Relaxed surfaces of AlGa7N8 (P3m1)

Miller indices refer to the conventional cell with roughly a = 6.3 Å, c = 5.2 Å. A slab's termination, or an adsorbate's site, needn't be the most stable one. Unless it was free, the lattice is the bulk crystal's, which may come from another functional.

A (10-10) slab (2 Al, 14 Ga and 16 N atoms), relaxed in r2SCAN with the first 16 atoms held:
32
Lattice="5.1611 0 0 0 6.3455 0 0 0 23.0958" pbc="T T F"
Ga 0.001 0 9.722
N 1.953 0 9.722
Al 0 3.173 9.719
N 1.895 3.173 9.719
Ga 2.584 1.595 10.63
N 4.542 1.621 10.615
N 4.542 4.724 10.615
Ga 2.584 4.751 10.63
Ga 0.001 1.584 12.465
N 1.953 1.584 12.466
Ga 0.001 4.762 12.465
N 1.953 4.762 12.466
Ga 2.584 0 13.392
N 4.542 0 13.423
Ga 2.584 3.173 13.383
N 4.531 3.173 13.383
N 1.946 1.591 6.972
N 1.946 4.755 6.972
Ga 0.155 1.592 7.216
Ga 0.155 4.754 7.216
Ga 2.549 0 7.785
N 4.495 0 7.832
Ga 2.552 3.173 7.805
N 4.508 3.173 7.903
N 1.856 0 15.263
Al 5.119 0 15.29
N 1.904 3.173 15.269
Ga 5.115 3.173 15.318
Ga 2.715 1.576 15.89
Ga 2.715 4.769 15.89
N 4.512 1.548 16.066
N 4.512 4.797 16.066

A (11-20) slab (4 Al, 28 Ga and 32 N atoms), relaxed in r2SCAN:
64
Lattice="5.1611 0 0 0 10.9908 0 0 0 26.6366" pbc="T T F"
N 1.923 8.243 6.918
N 4.5 6.381 7.024
Ga 2.694 6.585 7.174
Ga 0.123 8.042 7.156
Ga 2.558 9.257 8.415
Al 5.13 5.412 8.477
N 1.867 5.46 8.507
N 4.503 9.197 8.485
N 1.935 0.038 8.567
N 4.511 3.693 8.616
Ga 2.704 3.784 8.801
Ga 0.135 10.884 8.803
Ga 2.57 0.903 10.121
Ga 5.144 2.748 10.118
Ga 2.579 6.437 10.138
N 4.538 6.387 10.083
Ga 5.155 8.223 10.138
N 1.948 8.258 10.091
N 4.518 0.896 10.211
N 1.927 2.737 10.169
N 1.942 5.491 11.707
Ga 5.146 5.484 11.701
Ga 2.566 9.179 11.687
N 4.53 9.204 11.702
N 1.885 0.012 11.75
Al 5.152 0.005 11.773
N 4.522 3.647 11.759
Ga 2.578 3.654 11.776
Ga 2.572 0.909 13.328
N 4.529 0.894 13.314
Ga 5.15 2.743 13.346
Ga 2.572 6.405 13.309
N 4.529 6.389 13.323
N 1.941 8.241 13.279
Ga 5.15 8.238 13.291
N 1.941 2.745 13.357
Ga 2.566 3.684 14.949
N 4.53 3.709 14.935
N 1.885 5.508 14.886
Al 5.152 5.5 14.863
Ga 2.578 9.15 14.86
N 4.522 9.142 14.878
N 1.942 10.986 14.93
Ga 5.146 10.98 14.936
N 4.518 6.391 16.425
Ga 2.579 0.941 16.499
Ga 5.155 2.727 16.499
N 1.948 2.763 16.545
Ga 2.57 6.399 16.516
N 1.927 8.233 16.467
Ga 5.144 8.243 16.519
N 4.538 0.892 16.553
Ga 0.135 5.388 17.834
Ga 2.704 9.28 17.835
N 4.511 9.188 18.02
N 1.935 5.534 18.07
N 1.867 10.956 18.13
N 4.503 3.702 18.152
Ga 2.558 3.761 18.221
Al 5.13 10.908 18.16
Ga 2.694 1.09 19.463
Ga 0.123 2.546 19.481
N 4.5 0.886 19.612
N 1.923 2.747 19.719

A (21-30) slab (5 Al, 35 Ga and 40 N atoms), relaxed in r2SCAN with the first 32 atoms held:
80
Lattice="5.1611 0 0 0 16.7887 0 0 0 23.6354" pbc="T T F"
Ga 0.001 6.599 10.087
N 1.953 6.598 10.087
Ga 0.001 14.989 10.091
N 1.953 14.989 10.091
Ga 2.584 4.797 10.434
N 4.531 4.797 10.434
Ga 2.584 13.185 10.427
N 4.542 13.165 10.404
Al 0 1.199 11.127
N 1.895 1.199 11.127
Ga 0.001 9.591 11.124
N 1.953 9.592 11.124
Ga 2.584 7.792 11.482
N 4.542 7.782 11.511
Ga 2.584 16.199 11.471
N 4.542 16.229 11.465
Ga 0.001 4.196 12.168
N 1.953 4.196 12.168
Ga 0.001 12.595 12.164
N 1.953 12.594 12.165
Ga 2.584 2.392 12.504
N 4.542 2.372 12.481
Ga 2.584 10.793 12.511
N 4.531 10.793 12.511
Al 0 7.195 13.204
N 1.895 7.195 13.204
Ga 0.001 15.587 13.201
N 1.953 15.588 13.201
Ga 2.584 5.406 13.548
N 4.542 5.436 13.542
Ga 2.584 13.788 13.559
N 4.542 13.778 13.588
N 1.927 14.37 6.937
N 1.861 5.983 6.976
Al 0.106 5.852 7.218
Ga 0.124 14.219 7.193
N 4.497 4.238 7.343
N 4.501 12.562 7.394
Ga 2.682 4.416 7.494
Ga 2.687 12.785 7.508
N 1.942 0.613 8.002
N 1.94 9.01 8.006
Ga 0.141 0.525 8.241
Ga 2.55 7.242 8.243
Ga 0.135 8.93 8.23
Ga 2.554 15.635 8.24
N 4.513 7.2 8.268
N 4.503 15.601 8.288
N 1.938 3.572 9.046
Ga 5.153 3.573 9.011
Al 5.149 11.969 9.025
N 1.881 11.971 9.05
Ga 2.57 10.177 9.345
Ga 2.572 1.77 9.355
N 4.523 1.778 9.43
N 4.52 10.224 9.377
N 1.933 1.803 14.258
Ga 5.15 1.824 14.282
N 1.929 10.191 14.258
Ga 5.145 10.209 14.293
Ga 2.576 0.017 14.636
N 4.518 0.02 14.596
Ga 2.578 8.404 14.62
N 4.529 8.38 14.554
N 1.926 4.793 15.349
N 1.867 13.172 15.34
Ga 2.719 3.077 15.409
Ga 5.136 4.76 15.385
Ga 2.71 11.473 15.404
Al 5.127 13.139 15.361
N 4.522 2.996 15.619
N 4.515 11.426 15.587
Ga 0.117 7.592 16.14
Ga 0.112 15.968 16.143
N 1.926 7.827 16.328
N 1.921 16.204 16.334
Ga 2.696 14.529 16.441
Ga 2.707 6.158 16.467
N 4.503 14.36 16.615
N 4.51 6.009 16.705
